Relaxed structures from a DFT study of these cases:
- an O vacancy near the interface of amorphous Al2O3 on amorphous In3GaZn2O8
- an O vacancy with added H near the interface of amorphous Al2O3 on amorphous In3GaZn2O8

They can include metastable forms and reference structures, such as a clean host or a free molecule. Learned potentials proposed many of the starting structures, and made any amorphous part.

A periodic cell (Al52Ga10HIn30O157Zn20, charge +1), relaxed in r2SCAN:
270
Lattice="11 0 0 0 11 0 0 0 26.1985" pbc="T T T"
O 7.553 9.461 0.247
O 0.343 10.058 0.203
In 8.268 3.507 0.368
In 2.564 3.731 0.622
O 5.554 7.137 0.609
Zn 6.942 0.228 0.799
Zn 3.615 0.326 0.76
Ga 5.743 5.249 1.033
O 9.232 5.177 0.998
O 5.987 3.191 1.141
In 3.481 7.435 1.105
In 9.413 9.1 1.073
O 1.329 7.724 1.169
O 3.863 5.198 1.411
In 0.099 6.02 1.401
Zn 0.059 2.417 1.612
O 9.192 2.232 1.703
O 3.285 9.663 1.732
O 3.305 2.023 1.907
Zn 1.349 9.707 1.95
O 1.05 3.972 2.261
O 5.86 0.102 2.426
O 9.447 7.485 2.407
O 0.871 0.785 2.558
O 8.865 10.51 2.576
Zn 8.466 5.716 2.7
In 5.348 2.116 2.779
O 6.533 5.614 2.751
O 3.958 7.245 3.167
Zn 4.128 5.161 3.406
Ga 10.339 0.093 3.5
Ga 2.351 1.528 3.463
Zn 8.879 2.716 3.524
O 0.569 6.499 3.619
O 0.25 9.432 3.628
In 4.297 9.444 3.557
O 7.172 1.953 3.939
O 9.447 4.494 4.007
Ga 10.198 7.729 4.114
In 7.278 10.688 4.14
O 4.711 3.501 4.211
O 6.16 8.917 4.219
O 3.541 0.344 4.277
In 0.65 4.422 4.308
Zn 2.317 7.104 4.264
In 6.416 6.871 4.547
O 10.051 1.491 4.618
O 2.657 5.273 4.815
O 1.774 2.557 4.885
O 8.542 7.115 5.012
O 2.952 8.688 5.217
Zn 1.194 9.479 5.354
In 6.332 2.855 5.628
O 8.839 10.15 5.587
O 6.859 4.965 5.677
O 10.85 8.092 5.906
Zn 4.325 0.475 6.03
O 6.357 0.483 5.996
In 8.96 4.995 6.045
In 3.162 3.856 6.156
O 0.104 4.81 6.316
O 5.184 6.908 6.259
In 9.166 1.026 6.48
Zn 1.183 1.569 6.52
O 4.529 2.346 6.614
O 8.159 2.939 6.761
In 8.866 8.394 6.834
O 1.213 10.632 6.849
Zn 0.387 6.547 7.049
In 3.874 8.2 7.097
Zn 5.878 5.455 7.309
O 10.64 1.868 7.594
O 4.311 10.259 7.596
O 2.127 2.843 7.726
O 9.36 6.424 7.656
O 1.764 7.737 7.89
O 7.169 8.741 8.004
In 6.433 10.754 8.011
O 4.175 4.707 8.053
Ga 0.889 9.446 8.185
O 8.352 0.544 8.403
In 4.017 2.539 8.678
O 10.146 9.15 8.809
O 5.965 1.703 8.949
In 7.808 2.771 8.853
O 6.824 4.831 8.937
In 0.393 3.055 9.068
Zn 8.64 5.599 9.247
O 4.37 7.939 9.198
O 9.467 3.869 9.723
Zn 2.229 7.494 9.834
O 1.755 9.677 9.813
In 3.873 10.077 9.754
In 6.543 8.084 9.878
O 3.233 1.084 9.971
In 4.758 5.271 10.016
In 9.306 0.075 10.162
O 5.989 10.113 10.222
O 1.773 3.813 10.409
Ga 10.117 8.045 10.361
O 10.833 1.415 10.478
O 8.479 7.157 10.455
Zn 1.481 0.467 10.654
O 4.605 3.299 10.686
O 0.508 6.935 10.707
O 7.996 1.703 10.894
Zn 6.008 1.862 10.95
O 3.171 6.338 11.087
O 6.001 6.471 11.224
Ga 2.954 2.797 11.495
O 9.838 9.512 11.537
In 9.359 2.934 11.84
O 3.636 9.46 11.893
In 1.417 5.362 11.951
Zn 7.848 6.28 12.209
Zn 5.483 10.357 12.246
O 2.123 1.329 12.316
In 4.487 7.444 12.354
O 5.428 1.195 12.631
O 10.875 4.048 12.567
O 6.162 8.672 12.746
O 2.986 4.13 12.794
O 7.995 4.434 12.788
Ga 9.857 8.89 13.307
O 10.072 1.476 13.422
O 8.595 7.546 13.494
In 2.347 9.376 13.517
Ga 0.895 1.427 13.64
O 0.531 8.331 13.82
O 3.344 7.58 14.011
O 0.892 5.677 14.223
Ga 6.012 1.542 14.325
Al 0.05 4.172 14.31
Zn 3.364 3.64 14.498
Al 7.954 4.134 14.518
In 7.15 8.744 14.542
O 1.369 10.886 14.541
O 7.64 2.352 14.646
O 9.204 9.904 14.729
O 1.177 2.865 14.775
O 6.158 10.682 14.851
O 5.048 2.882 15.134
Al 0.565 7.114 15.149
In 9.239 1.112 15.329
O 9.567 4.126 15.269
O 7.282 5.569 15.438
O 3.294 9.515 15.674
Al 3.649 7.585 15.826
H 4.265 0.937 15.922
O 5.58 7.78 15.86
Al 4.805 10.473 15.948
O 4.042 5.787 15.972
O 10.077 7.37 16.075
O 1.917 7.034 16.27
Al 1.833 10.533 16.256
Al 5.743 5.836 16.436
O 2.939 3.587 16.456
Al 8.544 6.524 16.494
Al 9.559 9.336 16.48
Al 1.286 2.671 16.649
O 7.976 8.338 16.601
Al 2.363 5.301 16.701
O 10.529 2.078 16.752
O 2.087 1.132 16.86
Al 4.575 2.99 16.881
O 0.321 9.764 16.884
O 0.646 4.415 16.978
O 8.662 10.907 17.004
Al 9.871 3.709 17.169
O 5.747 4.238 17.377
Al 6.399 8.35 17.494
O 5.363 9.847 17.475
O 8.048 2.673 17.647
O 8.818 5.138 17.61
O 6.689 6.546 17.855
O 3.881 7.736 17.923
Al 7.323 4.186 18.153
O 2.6 10.234 18.161
Al 8.07 1.019 18.268
O 4.331 1.982 18.3
O 2.518 5.346 18.461
Al 4.034 9.355 18.519
Al 0.827 9.659 18.633
Al 2.601 1.142 18.658
O 1.481 2.623 18.718
Al 2.686 6.98 18.988
O 6.582 0.539 19.125
O 10.223 3.538 19.078
Al 1.089 4.415 19.083
O 1.332 8.063 19.183
O 6.794 8.586 19.235
O 10.13 9.144 19.219
O 0.037 5.811 19.426
O 0.834 0.249 19.512
O 9.354 0.945 19.488
Al 10.899 1.893 19.466
Al 7.186 6.844 19.638
Al 5.179 1.539 19.85
O 7.489 4.718 19.838
Al 9.427 5.063 19.875
Al 10.649 7.487 19.892
O 8.9 6.842 19.955
O 4.532 9.364 20.228
O 3.448 0.905 20.289
Al 6.415 10.014 20.3
Al 9.486 10.377 20.287
O 3.41 6.817 20.581
O 5.915 6.411 20.815
O 5.919 2.852 20.901
O 1.818 4.338 20.883
O 7.994 10.173 21.099
O 0.467 1.934 21.215
Al 6.125 4.656 21.279
Al 0.951 0.225 21.438
O 5.611 0.393 21.351
Al 4.82 7.777 21.354
O 2.113 9.897 21.546
Al 3.821 10.566 21.474
O 9.816 4.669 21.577
Al 2.922 5.513 21.647
O 0.13 7.477 21.609
O 10.444 10.393 21.732
O 6.17 8.776 22.02
Al 1.362 3.116 22.073
O 4.351 4.585 22.18
Al 6.502 1.726 22.258
Al 1.699 8.181 22.387
Al 0.081 5.78 22.489
O 3.591 8.275 22.618
O 8.165 2.29 22.666
Al 7.558 9.561 22.689
O 7.169 4.859 22.793
O 1.848 6.314 22.794
Al 8.815 4.098 22.939
O 2.756 2.417 22.974
O 0.607 4.051 23.309
O 3.999 10.954 23.279
O 0.998 0.45 23.426
Al 10.453 10.003 23.433
Al 4.134 3.405 23.488
O 8.988 8.897 23.493
O 7.04 0.079 23.585
O 5.585 2.402 23.656
O 9.791 5.887 23.74
Al 2.641 0.867 23.87
O 0.753 8.823 23.864
O 4.989 6.432 24.052
Al 8.502 1.467 24.234
Al 6.536 5.75 24.212
Al 4.118 7.893 24.231
Al 9.228 7.368 24.425
Al 5.413 10.796 24.35
O 9.819 0.319 24.564
O 9.325 3.363 24.581
O 7.529 7.103 24.841
O 5.352 9.094 24.837
Al 0.053 3.846 24.945
O 3.992 3.379 25.274
Al 0.519 0.605 25.353
O 2.793 8.014 25.363
O 2.342 0.603 25.547
O 6.569 4.582 25.548
O 7.447 1.779 25.644
Al 5.68 2.592 25.572
Al 1.004 8.396 25.625
O 5.18 0.767 25.823
O 10.255 7.743 25.804
Al 6.525 8.198 25.83
O 0.456 2.331 25.852
O 1.005 4.947 25.953

A periodic cell (Al52Ga10HIn30O157Zn20, charge +3), relaxed in r2SCAN:
270
Lattice="11 0 0 0 11 0 0 0 26.1985" pbc="T T T"
O 0.336 10.036 0.203
O 7.544 9.454 0.258
In 8.231 3.507 0.388
O 5.44 7.102 0.373
In 2.557 3.718 0.615
Zn 3.61 0.32 0.728
Zn 6.931 0.232 0.768
O 9.18 5.194 0.957
Ga 5.71 5.261 0.979
O 6.025 3.218 1.109
In 3.442 7.427 1.102
In 9.408 9.095 1.085
O 1.315 7.708 1.151
O 3.85 5.189 1.397
In 0.076 6.001 1.4
Zn 0.069 2.391 1.614
O 9.203 2.225 1.673
O 3.288 9.658 1.708
O 3.32 2.018 1.874
Zn 1.354 9.704 1.946
O 1.038 3.964 2.25
O 5.874 0.116 2.405
O 9.468 7.466 2.396
O 0.891 0.773 2.556
O 8.884 10.514 2.571
O 6.505 5.694 2.68
Zn 8.444 5.727 2.683
In 5.365 2.127 2.756
O 3.99 7.253 3.136
Ga 2.375 1.527 3.443
Zn 4.166 5.177 3.393
Ga 10.351 0.087 3.517
Zn 8.911 2.731 3.497
In 4.321 9.469 3.527
O 0.602 6.497 3.606
O 0.263 9.425 3.611
O 7.196 1.978 3.906
O 9.454 4.519 3.978
Ga 10.229 7.721 4.097
In 7.299 10.711 4.117
O 4.739 3.509 4.193
O 6.177 8.944 4.211
O 3.596 0.377 4.259
In 0.674 4.426 4.301
Zn 2.352 7.108 4.252
In 6.428 6.902 4.55
O 10.08 1.521 4.598
O 2.692 5.282 4.81
O 1.812 2.566 4.864
O 8.56 7.137 4.995
O 2.994 8.705 5.176
Zn 1.226 9.478 5.327
In 6.373 2.876 5.606
O 8.887 10.187 5.552
O 6.871 4.99 5.67
O 10.885 8.099 5.882
Zn 4.359 0.521 6.021
O 6.405 0.53 5.978
In 8.982 5.033 6.015
In 3.206 3.849 6.127
O 0.121 4.817 6.307
O 5.211 6.932 6.273
In 9.178 1.063 6.457
Zn 1.233 1.554 6.479
O 4.587 2.382 6.639
O 8.193 2.981 6.773
In 8.916 8.433 6.799
O 1.338 10.631 6.815
Zn 0.434 6.561 7.026
In 3.906 8.258 7.065
Zn 5.884 5.457 7.309
O 10.7 1.79 7.579
O 9.398 6.463 7.621
O 4.367 10.312 7.603
O 2.168 2.847 7.699
O 1.819 7.766 7.852
O 7.205 8.806 7.946
In 6.47 10.813 7.988
O 4.228 4.716 8.131
Ga 0.959 9.479 8.163
O 8.38 0.586 8.402
In 4.037 2.585 8.714
O 10.208 9.198 8.777
In 7.834 2.795 8.862
O 5.982 1.724 8.981
In 0.436 3.027 9.008
O 6.875 4.884 8.974
Zn 8.73 5.614 9.201
O 4.399 8.001 9.178
O 9.547 3.89 9.701
Zn 2.353 7.519 9.783
In 6.582 8.091 9.77
O 1.822 9.711 9.794
In 3.938 10.119 9.768
O 3.302 1.123 10.041
In 4.906 5.26 10.079
In 9.35 0.119 10.156
Ga 10.202 8.07 10.303
O 6.058 10.089 10.303
O 1.845 3.684 10.397
O 8.55 7.194 10.386
O 10.887 1.451 10.478
O 0.595 6.93 10.584
Zn 1.52 0.474 10.66
O 4.675 3.312 10.797
O 8.044 1.759 10.888
Zn 6.067 1.87 10.983
O 3.27 6.323 11.068
O 6.06 6.626 11.265
O 9.894 9.524 11.507
Ga 3.031 2.73 11.577
In 1.502 5.295 11.715
In 9.434 3.018 11.815
O 3.691 9.466 11.912
Zn 7.959 6.264 12.062
Zn 5.553 10.338 12.261
O 2.17 1.251 12.371
In 4.495 7.494 12.395
O 10.839 4.363 12.586
O 5.451 1.163 12.681
O 7.985 4.45 12.659
O 2.844 4.059 12.884
O 6.034 8.784 13.182
O 10.066 1.489 13.295
Ga 9.917 8.921 13.265
O 8.705 7.502 13.406
Ga 0.884 1.392 13.633
In 2.443 9.449 13.59
O 0.604 8.26 13.688
O 3.292 7.518 14.033
Ga 5.927 1.987 14.205
O 5.667 3.796 14.347
Al 7.526 4.145 14.337
Al 0.028 4.209 14.31
Zn 3.794 4.324 14.463
O 7.695 2.344 14.57
O 1.246 10.853 14.575
In 7.226 8.229 14.675
O 0.899 2.781 14.82
O 1.137 5.477 14.752
O 9.334 9.891 14.778
Al 0.763 7.157 15.055
In 9.236 1.085 15.213
O 9.47 4.423 15.189
O 7.271 5.69 15.387
H 4.485 0.321 15.459
O 5.277 0.867 15.626
O 3.193 9.495 15.658
O 10.149 7.285 15.844
O 3.98 5.787 15.873
Al 3.631 7.686 15.875
Al 8.98 5.954 16.022
O 5.599 7.687 15.979
O 2.861 3.604 16.299
Al 9.734 8.997 16.323
Al 1.836 10.479 16.277
Al 2.074 5.302 16.422
Al 5.694 5.88 16.418
O 1.905 7.14 16.388
Al 1.226 2.594 16.603
O 8.034 8.51 16.645
O 7.902 0.384 16.791
O 10.38 2.018 16.787
O 2.111 1.094 16.869
O 0.282 9.692 16.928
Al 6.161 0.307 17.076
O 0.564 4.332 17.113
Al 9.786 3.661 17.311
O 5.589 4.313 17.403
O 5.47 9.798 17.523
O 8.05 3.021 17.592
O 8.924 5.262 17.621
Al 6.503 8.251 17.552
Al 3.937 3.772 17.701
O 3.926 7.678 17.918
O 6.656 6.423 17.963
Al 7.253 4.529 18.105
O 2.578 10.176 18.193
Al 8.055 1.427 18.253
O 2.693 5.146 18.335
Al 4.054 9.318 18.467
O 6.33 1.115 18.643
O 3.997 2.3 18.613
Al 2.492 1.082 18.738
O 1.371 2.548 18.711
Al 0.86 9.554 18.683
Al 2.785 6.861 18.998
Al 1.07 4.325 19.056
O 10.139 3.471 19.152
O 1.388 7.927 19.193
O 6.82 8.502 19.288
O 10.181 9.062 19.268
O 9.253 0.878 19.398
O 0.771 0.211 19.493
Al 10.83 1.835 19.485
O 0.09 5.732 19.451
Al 7.232 6.79 19.716
Al 5.044 1.589 19.932
O 7.517 4.7 19.855
Al 9.439 5.019 19.929
Al 10.678 7.408 19.918
O 8.943 6.786 20.029
O 4.499 9.309 20.188
Al 9.409 10.295 20.241
O 3.387 0.738 20.358
Al 6.274 9.691 20.521
O 3.482 6.659 20.622
O 1.839 4.232 20.842
O 5.986 6.327 20.894
O 5.896 2.84 20.957
O 5.811 0.383 21.112
O 7.941 10.017 21.055
O 0.387 1.896 21.212
Al 6.184 4.584 21.303
Al 0.854 0.183 21.43
O 1.889 9.751 21.441
Al 3.611 10.249 21.457
O 9.84 4.626 21.614
O 0.079 7.409 21.645
Al 2.891 5.396 21.672
O 10.309 10.43 21.729
Al 4.875 7.435 21.752
Al 1.313 3.061 22.063
O 6.139 8.725 22.082
Al 6.563 1.639 22.225
O 4.337 4.527 22.249
Al 1.609 8.125 22.385
Al 0.061 5.744 22.53
O 3.509 8.412 22.573
O 8.185 2.3 22.668
Al 7.579 9.537 22.713
O 7.176 4.833 22.815
O 1.847 6.28 22.784
O 2.709 2.354 22.942
Al 8.825 4.11 22.984
O 4 10.925 23.149
O 0.624 4.03 23.317
O 0.986 0.375 23.354
Al 10.434 10.001 23.428
O 7.03 0.071 23.504
Al 4.115 3.278 23.464
O 8.985 8.88 23.524
O 5.552 2.248 23.629
O 5.054 6.701 23.55
Al 2.623 0.792 23.793
O 9.75 5.844 23.765
O 0.713 8.792 23.863
Al 6.465 5.805 24.129
Al 8.574 1.536 24.248
Al 4.081 8.043 24.211
Al 5.4 10.894 24.281
Al 9.2 7.34 24.444
O 9.839 0.328 24.57
O 9.352 3.327 24.604
O 7.472 7.125 24.795
O 5.334 9.182 24.815
Al 0.081 3.809 24.961
O 3.973 3.339 25.242
O 2.77 7.987 25.332
Al 0.535 0.568 25.367
O 6.421 4.62 25.447
O 2.356 0.499 25.469
Al 5.67 2.594 25.547
O 7.44 1.794 25.608
Al 0.974 8.374 25.623
O 5.175 0.777 25.812
O 10.229 7.721 25.813
Al 6.501 8.248 25.792
O 0.525 2.299 25.85
O 0.997 4.941 25.951

A periodic cell (Al52Ga10HIn30O157Zn20, charge +3), relaxed in r2SCAN:
270
Lattice="11 0 0 0 11 0 0 0 26.1985" pbc="T T T"
O 7.546 9.459 0.244
O 0.345 10.046 0.194
In 8.232 3.512 0.387
O 5.435 7.109 0.357
In 2.562 3.715 0.594
Zn 6.934 0.24 0.748
Zn 3.635 0.318 0.717
O 9.185 5.199 0.948
Ga 5.711 5.267 0.96
O 6.034 3.222 1.089
In 3.44 7.428 1.092
O 1.314 7.714 1.149
In 9.408 9.1 1.08
O 3.851 5.189 1.377
In 0.08 6.004 1.401
Zn 0.072 2.402 1.604
O 9.207 2.23 1.669
O 3.29 9.659 1.696
O 3.322 2.021 1.857
Zn 1.356 9.712 1.939
O 1.04 3.973 2.243
O 5.872 0.124 2.38
O 9.459 7.472 2.392
O 0.89 0.78 2.545
O 8.882 10.519 2.563
In 5.369 2.134 2.736
O 6.508 5.698 2.657
Zn 8.447 5.725 2.678
O 3.982 7.248 3.129
Ga 2.376 1.535 3.43
Zn 4.148 5.171 3.374
Ga 10.353 0.091 3.503
Zn 8.911 2.724 3.498
In 4.309 9.465 3.521
O 0.587 6.501 3.606
O 0.257 9.427 3.604
O 7.192 1.974 3.897
O 9.448 4.515 3.976
Ga 10.212 7.726 4.096
In 7.292 10.711 4.106
O 3.588 0.374 4.241
O 4.735 3.511 4.17
Zn 2.34 7.108 4.242
O 6.171 8.943 4.182
In 0.663 4.428 4.297
In 6.414 6.898 4.523
O 10.071 1.508 4.601
O 2.679 5.28 4.793
O 1.801 2.567 4.851
O 8.543 7.129 4.988
O 2.975 8.704 5.169
Zn 1.207 9.472 5.326
In 6.366 2.874 5.594
O 6.862 4.987 5.647
O 8.861 10.172 5.555
O 10.855 8.102 5.886
Zn 4.359 0.513 5.998
O 6.402 0.52 5.974
In 8.968 5.03 6.018
In 3.195 3.857 6.117
O 5.202 6.94 6.249
O 0.108 4.821 6.307
In 9.163 1.044 6.46
Zn 1.208 1.558 6.464
O 4.573 2.376 6.601
O 8.188 2.977 6.753
In 8.874 8.416 6.796
O 1.265 10.633 6.808
Zn 0.403 6.564 7.035
In 3.885 8.247 7.057
Zn 5.887 5.471 7.286
O 10.677 1.81 7.573
O 9.37 6.461 7.635
O 4.338 10.311 7.575
O 2.162 2.837 7.681
O 1.778 7.775 7.852
O 7.183 8.783 7.966
In 6.457 10.8 7.991
O 4.218 4.717 8.076
Ga 0.897 9.479 8.158
O 8.372 0.583 8.409
In 4.045 2.577 8.671
In 7.848 2.811 8.842
O 10.167 9.214 8.839
O 5.993 1.738 8.938
O 6.869 4.889 8.946
In 0.427 3.044 8.988
Zn 8.695 5.66 9.25
O 4.362 7.995 9.163
O 9.547 3.926 9.699
In 3.879 10.119 9.717
Zn 2.312 7.534 9.781
In 6.555 8.101 9.811
O 1.777 9.736 9.772
O 3.269 1.144 10.026
In 4.88 5.266 10.03
In 9.341 0.12 10.168
O 5.995 10.116 10.216
O 1.819 3.71 10.368
Ga 10.173 8.093 10.377
O 10.864 1.472 10.497
O 8.523 7.21 10.477
O 0.576 6.958 10.625
Zn 1.487 0.467 10.672
O 4.671 3.314 10.723
O 8.061 1.802 10.887
Zn 6.083 1.897 10.931
O 3.245 6.317 11.029
O 6.025 6.585 11.248
Ga 3.021 2.71 11.485
O 9.856 9.539 11.59
In 1.513 5.305 11.719
In 9.463 3.071 11.786
O 3.585 9.45 11.881
Zn 7.856 6.397 12.233
Zn 5.404 10.344 12.164
O 2.147 1.271 12.36
In 4.45 7.466 12.379
O 5.499 1.159 12.591
O 10.889 4.36 12.622
O 2.932 4.05 12.798
O 8.052 4.525 12.752
O 6.044 8.761 12.926
O 10.07 1.62 13.389
Ga 9.84 8.904 13.358
Ga 0.883 1.399 13.642
O 8.501 7.642 13.622
In 2.396 9.427 13.618
O 0.528 8.261 13.774
O 3.277 7.524 14.021
Ga 6.127 1.515 14.229
Al 0.117 4.212 14.343
Zn 3.265 3.555 14.53
Al 8.019 4.189 14.465
O 7.661 2.446 14.637
O 1.225 10.875 14.588
In 7.026 8.875 14.671
O 1.127 2.824 14.809
O 1.153 5.53 14.785
O 9.243 9.963 14.842
O 4.944 2.675 15.022
Al 0.687 7.186 15.175
O 6.304 10.95 15.219
In 9.255 1.147 15.289
O 9.607 4.271 15.266
O 7.257 5.53 15.449
O 3.128 9.453 15.675
H 5.308 3.063 15.838
O 3.939 5.818 15.938
Al 3.61 7.686 15.854
O 5.59 7.708 15.9
O 10.129 7.415 15.991
Al 5.652 5.863 16.323
Al 8.614 6.531 16.337
Al 1.86 10.523 16.286
O 2.832 3.639 16.433
Al 2.131 5.368 16.432
Al 9.679 9.154 16.435
O 1.895 7.178 16.456
Al 1.24 2.625 16.688
O 7.989 8.316 16.673
O 10.451 2.093 16.77
O 2.147 1.132 16.894
Al 6.442 0.113 16.98
O 8.253 0.205 17.025
O 0.279 9.8 16.954
O 0.604 4.402 17.136
Al 9.82 3.8 17.182
O 5.586 4.253 17.312
O 8.107 3.035 17.517
O 8.902 5.343 17.604
Al 6.326 8.169 17.568
O 5.503 9.8 17.573
Al 3.927 3.857 17.802
O 6.616 6.378 17.896
Al 7.258 4.516 18.029
O 3.999 7.724 17.958
O 2.58 10.216 18.211
Al 8.116 1.482 18.296
O 6.356 1.159 18.448
O 2.722 5.201 18.396
Al 4.058 9.38 18.487
O 4.003 2.371 18.67
O 1.384 2.588 18.731
Al 0.866 9.611 18.689
Al 2.519 1.121 18.757
Al 1.062 4.379 19.049
Al 2.8 6.926 19.007
O 10.147 3.531 19.107
O 1.397 7.986 19.211
O 10.173 9.109 19.244
O 6.77 8.429 19.275
O 0.763 0.257 19.518
O 9.248 0.978 19.52
Al 10.835 1.904 19.51
O 0.095 5.787 19.453
Al 7.222 6.744 19.71
O 7.498 4.726 19.795
Al 5.111 1.585 19.86
Al 9.444 5.05 19.892
Al 10.672 7.453 19.913
O 8.935 6.812 20.005
O 4.501 9.304 20.211
Al 9.424 10.341 20.248
O 3.451 0.723 20.334
Al 6.292 9.653 20.5
O 3.479 6.699 20.637
O 1.829 4.271 20.847
O 5.933 2.84 20.919
O 5.97 6.32 20.889
O 5.936 0.396 20.993
O 7.973 9.916 21.019
O 0.389 1.937 21.234
Al 6.166 4.581 21.294
O 1.87 9.783 21.446
Al 0.838 0.22 21.452
Al 3.593 10.242 21.454
O 9.831 4.654 21.588
O 0.063 7.446 21.643
Al 2.891 5.424 21.67
Al 4.866 7.456 21.736
O 10.297 10.464 21.752
Al 1.325 3.097 22.068
O 6.134 8.729 22.085
Al 6.6 1.637 22.188
O 4.34 4.527 22.22
Al 1.6 8.149 22.384
Al 0.053 5.768 22.508
O 3.5 8.444 22.575
O 8.21 2.314 22.655
Al 7.589 9.526 22.692
O 7.174 4.84 22.796
O 1.837 6.308 22.775
O 2.716 2.371 22.932
Al 8.831 4.132 22.968
O 4.024 10.957 23.111
O 0.619 4.061 23.312
O 0.998 0.4 23.363
Al 4.134 3.28 23.439
Al 10.424 10.008 23.441
O 7.032 0.073 23.452
O 5.039 6.707 23.536
O 8.983 8.889 23.536
O 5.574 2.258 23.591
O 9.74 5.855 23.747
Al 2.644 0.809 23.784
O 0.712 8.811 23.866
Al 6.458 5.813 24.109
Al 8.607 1.572 24.24
Al 4.077 8.052 24.205
Al 5.417 10.9 24.252
Al 9.195 7.344 24.445
O 9.849 0.346 24.573
O 9.361 3.345 24.597
O 7.463 7.131 24.781
O 5.333 9.193 24.802
Al 0.087 3.827 24.956
O 3.986 3.34 25.216
O 2.767 7.993 25.327
Al 0.556 0.579 25.355
O 6.421 4.627 25.427
O 2.379 0.507 25.459
Al 5.686 2.603 25.519
O 7.453 1.803 25.586
Al 0.974 8.383 25.622
O 5.189 0.786 25.782
O 0.544 2.314 25.84
O 10.229 7.726 25.809
Al 6.497 8.256 25.78
O 1.005 4.955 25.946
